Crystal record: Hf2AlO (P63/mmc)

Hf2AlO was modelled from Ti2AlO (P63/mmc; itself a constructed crystal) by replacing Ti by Hf.

Structure relaxed by r2SCAN in our DFT code. Relaxed separately: PBEsol (our DFT code).

Computing times, on virtual CPUs of a shared Intel Xeon server
Method | k-points | One run
r2SCAN (our DFT code) | 15×15×3 | 71 s on 1 CPU
PBEsol (our DFT code) | 15×15×3 | 55 s on 1 CPU
mBEEF (VASP) | 15×15×3 | not given
SCAN (VASP) | 15×15×3 | not given
HSE06 (our DFT code) | 12×12×3 | 46 s on 8 CPUs
HSE12 (our DFT code) | 12×12×3 | 48 s on 8 CPUs
One run is the wall time to compute the 8-atom cell from scratch, at fixed geometry with those k-points, plus any analysis of its bands, orbitals and charges, which differs between methods.

The resistivity is only the part that phonons cause in a perfect, ordered crystal, by the Boltzmann equation with harmonic phonons and no thermal expansion. In tests, half of 74 compounds measured 1.1 to 2 times r2SCAN's value, or 1.2 to 2.1 times PBEsol's, in part from their defects. A quarter measured more, carbides often several times as much, and a few about a third less than was computed. Oxides are less sure: in IrO₂, both functionals give only about a quarter of a clean crystal's value. Spin-orbit coupling is left out, and can matter with Hf: in tests with Ta, W, Re, Ir and Pt, leaving it out put the resistivity 4 to 36% low. The mean over directions is the inverse of the mean conductivity, and is near a polycrystal's value.

data_Hf2AlO
_symmetry_space_group_name_H-M 'P63/mmc'
_symmetry_Int_Tables_number 194
_cell_length_a 3.07
_cell_length_b 3.07
_cell_length_c 15.057
_cell_angle_alpha 90
_cell_angle_beta 90
_cell_angle_gamma 120
loop_
_atom_site_label
_atom_site_fract_x
_atom_site_fract_y
_atom_site_fract_z
O1 0 0 0
Al1 0.3333 0.6667 0.25
Hf1 0.6667 0.3333 0.0983

At 0 K, r2SCAN finds no imaginary vibration in a supercell of 400 atoms, though the machine-learned potential MACE-MPA-0 finds it unstable, with imaginary vibration in a supercell of 32 atoms (down to 56i cm⁻¹).

Property | r2SCAN | PBEsol
Formation energy (eV/atom) | −1.424 | −1.372
Volume per atom (Å³) | 15.36 | 15.17
Resistivity from phonons at 300 K (mean over directions), in μΩ cm | 50.3 | 61.2
Bulk modulus (GPa) | n/a | 160

It has no band gap in r2SCAN, and the states at the Fermi level are mainly Hf d. It has none in HSE06 or HSE12 either.